Relaxed structures: Tl(0001) on Ti-ended Ti2SnC(0001) (211 MAX structure)

The metal film is strained to fit the substrate, and the learned potential PET-MAD placed it. DFT then relaxed the substrate's upper half and the film's two nearest planes, with the rest of the film rigid.

The interface (18 C, 18 Sn, 36 Ti and 28 Tl atoms), relaxed in r2SCAN+rVV10:
100
Lattice="4.7342 8.1998 0 -9.4684 0 0 0 0 33.2429" pbc="T T F"
Sn -6.307 1.819 5.5
Sn -3.151 1.819 5.5
Sn 0.005 1.819 5.5
Sn -4.729 4.552 5.5
Sn -1.573 4.552 5.5
Sn 1.583 4.552 5.5
Sn -3.151 7.286 5.5
Sn 0.005 7.286 5.5
Sn 3.161 7.286 5.5
Ti -7.89 0.911 7.999
Ti -4.734 0.911 7.999
Ti -1.578 0.911 7.999
Ti -6.312 3.644 7.999
Ti -3.156 3.644 7.999
Ti 0 3.644 7.999
Ti -4.734 6.378 7.999
Ti -1.578 6.378 7.999
Ti 1.578 6.378 7.999
C -6.312 0 9.098
C -3.156 0 9.098
C 0 0 9.098
C -4.734 2.733 9.098
C -1.578 2.733 9.098
C 1.578 2.733 9.098
C -3.156 5.467 9.098
C 0 5.467 9.098
C 3.156 5.467 9.098
Ti -6.312 1.822 10.214
Ti -3.156 1.822 10.214
Ti 0 1.822 10.214
Ti -4.734 4.556 10.214
Ti -1.578 4.556 10.214
Ti 1.578 4.556 10.214
Ti -3.156 7.289 10.214
Ti 0 7.289 10.214
Ti 3.156 7.289 10.214
Sn -7.886 0.918 12.523
Sn -4.734 0.915 12.524
Sn -1.577 0.911 12.524
Sn -6.306 3.649 12.524
Sn -3.151 3.642 12.524
Sn 0.004 3.647 12.523
Sn -4.727 6.376 12.522
Sn -1.573 6.378 12.522
Sn 1.582 6.378 12.523
Ti -0.002 1.829 14.843
Ti 1.588 4.547 14.845
Ti -4.721 4.55 14.85
Ti -1.576 4.557 14.843
Ti -3.143 7.3 14.834
Ti 0.014 7.296 14.839
Ti 3.169 7.28 14.837
Ti -6.301 1.837 14.851
Ti -3.156 1.823 14.851
C -9.461 0.002 15.93
C -6.3 0.027 15.961
C -4.724 2.736 15.991
C -1.587 2.727 15.969
C 1.569 2.735 15.972
C -6.288 5.457 15.969
C -3.141 5.484 15.961
C 0.009 5.466 15.968
C 1.597 8.188 15.959
Ti -7.899 0.92 17.032
Ti -1.57 0.891 17.039
Ti -0.029 3.647 17.038
Ti -4.708 6.388 17.033
Ti -1.554 6.418 17.01
Ti 1.606 6.351 17.022
Ti -4.705 0.904 17.053
Ti -6.317 3.635 17.058
Ti -3.148 3.669 17.055
Tl -4.71 8.192 19.426
Tl -6.267 1.357 19.451
Tl -2.599 2.176 19.47
Tl 1.267 4.027 19.512
Tl -5.065 4.747 19.461
Tl -1.88 5.307 19.51
Tl 0.877 7.399 19.497
Tl -3.754 6.537 21.928
Tl -1.742 0.657 22.014
Tl -7.933 1.876 21.987
Tl -4.464 2.992 21.977
Tl 2.382 5.564 21.971
Tl -0.968 4.088 22.069
Tl -0.577 7.782 22.075
Tl -9.17 0.454 24.584
Tl -5.789 1.625 24.584
Tl -2.407 2.797 24.584
Tl 0.975 3.968 24.584
Tl -5.112 5.14 24.584
Tl -1.731 6.311 24.584
Tl 1.651 7.482 24.584
Tl -1.731 0.844 27.342
Tl -7.817 2.016 27.342
Tl -4.436 3.187 27.342
Tl -1.054 4.359 27.342
Tl 2.327 5.53 27.342
Tl -3.76 6.702 27.342
Tl -0.378 7.873 27.342

The strained film alone (28 Tl atoms), relaxed in r2SCAN+rVV10:
28
Lattice="4.7342 8.1998 0 -9.4684 0 0 0 0 33.2429" pbc="T T F"
Tl -9.158 0.465 19.469
Tl -5.765 1.645 19.472
Tl -2.399 2.821 19.462
Tl 0.981 3.971 19.466
Tl -5.121 5.162 19.483
Tl -1.728 6.337 19.473
Tl 1.659 7.498 19.472
Tl -1.719 0.866 22.089
Tl -7.806 2.027 22.094
Tl -4.421 3.196 22.094
Tl -1.051 4.388 22.087
Tl 2.326 5.537 22.095
Tl -3.751 6.717 22.095
Tl -0.35 7.891 22.092
Tl -9.17 0.454 24.584
Tl -5.789 1.625 24.584
Tl -2.407 2.797 24.584
Tl 0.975 3.968 24.584
Tl -5.112 5.14 24.584
Tl -1.731 6.311 24.584
Tl 1.651 7.482 24.584
Tl -1.731 0.844 27.342
Tl -7.817 2.016 27.342
Tl -4.436 3.187 27.342
Tl -1.054 4.359 27.342
Tl 2.327 5.53 27.342
Tl -3.76 6.702 27.342
Tl -0.378 7.873 27.342

The substrate's slab alone (18 C, 18 Sn and 36 Ti atoms), relaxed in r2SCAN+rVV10:
72
Lattice="4.7342 8.1998 0 -9.4684 0 0 0 0 33.2429" pbc="T T F"
Sn -6.307 1.819 5.5
Sn -3.151 1.819 5.5
Sn 0.005 1.819 5.5
Sn -4.729 4.552 5.5
Sn -1.573 4.552 5.5
Sn 1.583 4.552 5.5
Sn -3.151 7.286 5.5
Sn 0.005 7.286 5.5
Sn 3.161 7.286 5.5
Ti -7.89 0.911 7.999
Ti -4.734 0.911 7.999
Ti -1.578 0.911 7.999
Ti -6.312 3.644 7.999
Ti -3.156 3.644 7.999
Ti 0 3.644 7.999
Ti -4.734 6.378 7.999
Ti -1.578 6.378 7.999
Ti 1.578 6.378 7.999
C -6.312 0 9.098
C -3.156 0 9.098
C 0 0 9.098
C -4.734 2.733 9.098
C -1.578 2.733 9.098
C 1.578 2.733 9.098
C -3.156 5.467 9.098
C 0 5.467 9.098
C 3.156 5.467 9.098
Ti -6.312 1.822 10.214
Ti -3.156 1.822 10.214
Ti 0 1.822 10.214
Ti -4.734 4.556 10.214
Ti -1.578 4.556 10.214
Ti 1.578 4.556 10.214
Ti -3.156 7.289 10.214
Ti 0 7.289 10.214
Ti 3.156 7.289 10.214
Sn -7.89 0.911 12.525
Sn -4.734 0.911 12.525
Sn -1.578 0.911 12.525
Sn -6.312 3.644 12.525
Sn -3.156 3.644 12.525
Sn 0 3.644 12.525
Sn -4.734 6.378 12.525
Sn -1.578 6.378 12.525
Sn 1.578 6.378 12.525
Ti -6.312 1.822 14.841
Ti -3.156 1.822 14.841
Ti 0 1.822 14.841
Ti -4.734 4.555 14.841
Ti -1.578 4.555 14.841
Ti 1.578 4.555 14.841
Ti -3.156 7.288 14.841
Ti 0 7.288 14.841
Ti 3.156 7.288 14.841
C -6.312 0 15.992
C -3.156 0 15.992
C 0 0 15.992
C -4.734 2.733 15.992
C -1.578 2.733 15.992
C 1.578 2.733 15.992
C -3.156 5.466 15.992
C 0 5.466 15.992
C 3.156 5.466 15.992
Ti -7.89 0.911 17.037
Ti -4.734 0.911 17.037
Ti -1.578 0.911 17.037
Ti -6.312 3.644 17.037
Ti -3.156 3.644 17.037
Ti 0 3.644 17.037
Ti -4.734 6.378 17.037
Ti -1.578 6.378 17.037
Ti 1.578 6.378 17.037

The strained film alone (28 Tl atoms), relaxed in r2SCAN+rVV10:
28
Lattice="4.7342 8.1998 0 -9.4684 0 0 0 0 33.2429" pbc="T T F"
Tl -9.11 0.391 19.673
Tl -5.728 1.562 19.673
Tl -2.346 2.734 19.673
Tl 1.035 3.905 19.673
Tl -5.052 5.077 19.673
Tl -1.67 6.248 19.673
Tl 1.711 7.42 19.673
Tl -1.669 0.783 22.318
Tl -7.756 1.954 22.318
Tl -4.374 3.125 22.318
Tl -0.993 4.297 22.318
Tl 2.389 5.468 22.318
Tl -3.698 6.64 22.318
Tl -0.316 7.811 22.318
Tl -9.109 0.393 24.848
Tl -5.727 1.564 24.848
Tl -2.346 2.735 24.848
Tl 1.036 3.907 24.848
Tl -5.051 5.078 24.848
Tl -1.669 6.25 24.848
Tl 1.712 7.421 24.848
Tl -1.669 0.783 27.607
Tl -7.756 1.954 27.607
Tl -4.375 3.126 27.607
Tl -0.993 4.297 27.607
Tl 2.389 5.469 27.607
Tl -3.698 6.64 27.607
Tl -0.317 7.811 27.607
